Relaxed structures from a DFT study of these cases:
- the reaction Sc* + PMe3(g) → Sc(PMe3)* at a top Sc atom (originally bonded to 5 F) on ScF3(100) at its fivefold site
- the reaction Sc(PMe3)* + 3 F* → Sc vacancy + ScF3(PMe3)(g) at a top Sc atom (originally bonded to 5 F) on ScF3(100) at its fivefold site
- the reaction Sc* + 3 F* → Sc vacancy + ScF3(g) at a top Sc atom (originally bonded to 5 F) on ScF3(100) at its fivefold site
- the reaction Sc* + 3 F* + PMe3(g) → Sc vacancy + ScF3(PMe3)(g) at a top Sc atom (originally bonded to 5 F) on ScF3(100) at its fivefold site
- the etch reaction ScF3(s) + PMe3(g) → ScF3(PMe3)(g) of bulk ScF3 (Pm-3m)
- a top Sc atom (originally bonded to 5 F) carrying 1 PMe3 on ScF3(100) at its fivefold site

They can include metastable forms and reference structures, such as a clean host or a free molecule. Learned potentials proposed many of the starting structures, and made any amorphous part.

A slab (C3F90H9PSc30), relaxed in r2SCAN+rVV10 with the first 35 atoms held:
133
Lattice="12.7155 0 0 0 12.7155 0 0 0 32.5" pbc="T T F"
F 8.837 1.39 6.002
F 1.21 3.934 6.002
F 6.298 6.477 6
F 11.379 9.02 6.001
F 3.749 11.561 6.002
Sc 8.912 1.263 7.825
Sc 1.282 3.806 7.824
Sc 6.368 6.349 7.822
Sc 11.455 8.892 7.823
Sc 3.825 11.435 7.824
F 10.866 0.598 7.906
F 0.639 1.844 7.917
F 3.237 3.141 7.907
F 5.725 4.387 7.915
F 8.323 5.684 7.906
F 10.812 6.931 7.918
F 0.694 8.227 7.903
F 3.183 9.474 7.919
F 5.78 10.771 7.904
F 8.268 12.017 7.918
F 4.487 0.663 8.087
F 6.963 1.904 8.101
F 9.573 3.205 8.089
F 12.049 4.447 8.099
F 1.943 5.748 8.091
F 4.419 6.989 8.096
F 7.029 8.292 8.088
F 9.506 9.533 8.1
F 12.117 10.835 8.087
F 1.877 12.076 8.102
Sc 0.005 0.001 8.293
Sc 5.091 2.544 8.293
Sc 10.177 5.087 8.293
Sc 2.548 7.63 8.292
Sc 7.634 10.173 8.293
F 8.972 1.154 10.009
F 1.344 3.681 9.969
F 6.429 6.21 9.967
F 11.532 8.77 9.971
F 3.916 11.301 9.966
F 12.631 0.163 10.203
F 5.016 2.697 10.207
F 10.093 5.236 10.207
F 2.462 7.785 10.206
F 7.533 10.33 10.204
Sc 1.279 3.806 11.92
Sc 6.364 6.344 11.917
F 6.97 8.267 11.935
Sc 11.45 8.892 11.922
Sc 3.825 11.433 11.915
F 1.903 12.045 11.91
F 4.438 0.64 11.972
Sc 8.911 1.257 11.994
F 6.978 1.874 12.006
F 9.526 3.191 12.01
F 12.071 4.418 11.973
F 1.889 5.733 11.972
F 4.437 6.956 11.974
F 9.525 9.498 11.951
F 12.069 10.812 11.975
F 10.833 0.643 12.239
F 0.679 1.898 12.229
F 3.185 3.2 12.199
F 5.755 4.441 12.228
F 8.271 5.744 12.225
F 10.846 6.986 12.202
F 0.641 8.285 12.235
F 3.216 9.527 12.215
F 8.299 12.049 12.228
Sc 5.094 2.53 12.265
Sc 10.18 5.075 12.265
Sc 2.549 7.619 12.265
Sc 7.635 10.152 12.254
F 5.725 10.821 12.253
Sc 0.018 12.702 12.253
F 8.828 1.408 14.019
F 1.205 4.003 13.981
F 6.273 6.544 13.979
F 11.333 9.071 13.994
F 3.67 11.633 13.972
F 5.087 2.402 14.223
F 10.289 4.997 14.221
F 2.62 7.489 14.221
F 7.716 9.898 14.199
F 0.182 12.497 14.198
F 10.834 0.591 15.918
Sc 1.276 3.821 15.889
Sc 6.355 6.353 15.886
Sc 11.436 8.908 15.904
Sc 3.811 11.445 15.875
F 8.29 12.03 15.926
Sc 8.924 1.225 16.025
F 0.688 1.926 15.997
F 5.678 10.777 15.971
F 3.137 3.175 16.14
F 5.747 4.474 16.078
F 8.23 5.714 16.059
F 10.849 7.024 16.123
F 0.597 8.271 16.076
F 3.211 9.563 16.09
F 7.022 1.857 16.241
F 9.56 3.128 16.241
F 4.452 0.555 16.326
F 12.145 4.402 16.34
Sc 10.178 5.065 16.347
F 1.904 5.664 16.289
F 4.502 6.952 16.296
F 6.991 8.179 16.338
Sc 7.621 10.149 16.303
F 12.078 10.741 16.346
F 1.97 12.025 16.338
Sc 0.021 12.708 16.303
Sc 5.101 2.523 16.352
Sc 2.547 7.623 16.359
F 9.585 9.489 16.361
F 12.631 0.277 18.129
F 7.431 10.411 18.126
F 5.069 2.692 18.187
F 10.047 5.21 18.18
F 2.462 7.77 18.185
P 9.106 0.895 18.762
H 10.868 11.987 19.044
H 9.246 11.226 19.085
H 11.126 2.106 19.213
H 6.905 0.091 19.274
H 6.944 1.859 19.327
H 9.725 3.188 19.294
C 9.845 12.077 19.405
C 7.49 0.954 19.594
C 10.095 2.198 19.558
H 9.857 12.114 20.497
H 10.075 2.077 20.644
H 7.621 0.911 20.677

A molecule (C3F3H9PSc), relaxed in r2SCAN+rVV10:
17
C3F3H9PSc
Sc -0.94 1.563 1.911
F -2.699 1.018 1.603
F -0.055 0.866 3.395
F -0.419 3.231 1.262
P 0.069 -0.033 -0.043
C -0.405 0.506 -1.715
C -0.559 -1.738 0.06
C 1.875 -0.234 -0.14
H -1.491 0.557 -1.781
H -0.029 -0.184 -2.473
H -0.005 1.503 -1.902
H -0.206 -2.341 -0.778
H -1.649 -1.717 0.061
H -0.228 -2.192 0.995
H 2.247 -0.632 0.804
H 2.153 -0.91 -0.952
H 2.341 0.737 -0.307
